Relaxed structures: Si0.59375Ge0.40625/Si0.21875Ge0.78125 on Si0.59375Ge0.40625(001)

Each layer is strained to the substrate's lattice, and an alloy is one quasirandom cell.

Bulk Si0.21875Ge0.78125, strained in its (001) plane (25 Ge and 7 Si atoms), relaxed in r2SCAN+rVV10:
32
Lattice="7.8079 0 0 0 7.8079 0 0 0 11.3047" pbc="T T T"
Ge 0.004 0.023 0.735
Ge 0.01 3.88 0.683
Ge 3.895 3.903 0.713
Si 3.899 0.001 0.762
Si 5.839 0.007 2.098
Ge 1.944 3.923 2.144
Ge 5.865 3.895 2.119
Si 1.969 7.791 2.12
Ge 1.929 1.92 3.528
Ge 5.879 1.914 3.533
Si 1.951 5.887 3.5
Ge 5.856 5.891 3.503
Si 0.004 1.935 4.934
Ge 3.9 1.941 4.94
Ge 0.029 5.873 4.91
Ge 3.874 5.869 4.916
Ge 0.004 3.882 6.316
Ge 3.9 3.905 6.347
Ge 0.031 0.023 6.353
Ge 3.874 0.001 6.382
Si 1.944 0.008 7.772
Ge 5.864 0.005 7.767
Ge 1.947 3.896 7.777
Ge 5.861 3.899 7.772
Ge 1.929 1.917 9.196
Ge 5.879 1.944 9.222
Ge 1.952 5.89 9.168
Ge 5.855 5.864 9.192
Si 0.01 1.937 10.61
Ge 3.895 1.913 10.633
Ge 0.005 5.868 10.605
Ge 3.899 5.895 10.628

A superlattice of the two layers (54 Ge and 42 Si atoms), relaxed in r2SCAN:
96
Lattice="7.8079 0 0 0 7.8079 0 0 0 33.4797" pbc="T T T"
Ge 0.003 0.024 0.717
Ge 0.006 3.882 0.677
Si 3.898 3.916 0.709
Ge 3.901 7.795 0.748
Si 5.837 3.929 2.049
Si 1.943 0.007 2.118
Si 1.971 3.898 2.069
Si 5.865 7.785 2.109
Si 1.956 1.965 3.441
Si 1.93 5.844 3.412
Si 5.878 5.838 3.433
Ge 5.85 1.971 3.452
Si 0.033 1.988 4.803
Si 3.869 1.96 4.821
Si 0.012 5.818 4.777
Ge 3.892 5.848 4.802
Ge 0.014 7.799 6.139
Si 3.888 0.026 6.159
Si 0.039 3.911 6.165
Si 3.866 3.879 6.183
Ge 5.828 0.004 7.539
Ge 5.859 3.899 7.509
Ge 1.979 0 7.592
Si 1.95 3.903 7.562
Si 1.932 1.987 8.947
Si 1.984 5.82 8.941
Ge 5.879 1.963 8.969
Ge 5.82 5.843 8.963
Si 0.033 1.962 10.329
Ge 0.035 5.847 10.322
Si 3.868 5.817 10.35
Ge 3.872 1.99 10.356
Ge 0.019 0.028 11.727
Ge 3.885 7.777 11.732
Ge 0.013 3.878 11.757
Si 3.891 3.932 11.76
Si 1.95 0.002 13.138
Si 1.979 3.902 13.143
Si 5.83 3.923 13.105
Si 5.858 7.789 13.088
Si 5.876 5.866 14.444
Si 1.966 1.944 14.484
Ge 5.84 1.941 14.476
Si 1.933 5.864 14.464
Si 0.026 1.945 15.822
Ge 3.909 5.895 15.834
Si 7.804 5.863 15.8
Si 3.876 1.915 15.866
Ge 0.004 3.911 17.179
Ge 3.9 3.882 17.217
Ge 0.006 7.801 17.217
Si 3.897 0.021 17.262
Si 5.843 0.008 18.595
Ge 1.942 3.93 18.644
Ge 5.866 3.895 18.629
Si 1.965 7.785 18.621
Ge 1.921 1.921 20.026
Ge 5.888 1.911 20.039
Si 1.955 5.888 20.01
Ge 5.852 5.895 20.009
Si 0.006 1.934 21.447
Ge 3.899 1.939 21.441
Ge 0.029 5.874 21.418
Ge 3.874 5.87 21.431
Ge 0.004 3.882 22.83
Ge 0.032 0.022 22.868
Ge 3.873 0.004 22.895
Ge 3.9 3.902 22.859
Si 1.944 0.008 24.29
Ge 5.864 0.005 24.284
Ge 1.947 3.895 24.296
Ge 5.861 3.899 24.291
Ge 1.928 1.914 25.72
Ge 5.88 1.942 25.745
Ge 1.952 5.892 25.69
Ge 5.856 5.865 25.716
Si 0.01 1.935 27.139
Ge 0.006 5.871 27.135
Ge 3.894 1.912 27.159
Ge 3.898 5.896 27.155
Ge 0.013 3.878 28.517
Ge 3.892 3.902 28.546
Ge 0.004 0.025 28.581
Si 3.9 0.002 28.597
Si 5.832 0.008 29.944
Ge 1.944 3.92 29.986
Ge 5.864 3.895 29.95
Si 1.975 7.794 29.966
Si 1.954 5.887 31.342
Ge 5.853 5.884 31.343
Ge 1.937 1.92 31.385
Ge 5.871 1.922 31.376
Ge 0.03 5.874 32.747
Si 7.805 1.936 32.772
Ge 3.907 1.966 32.815
Ge 3.873 5.842 32.767
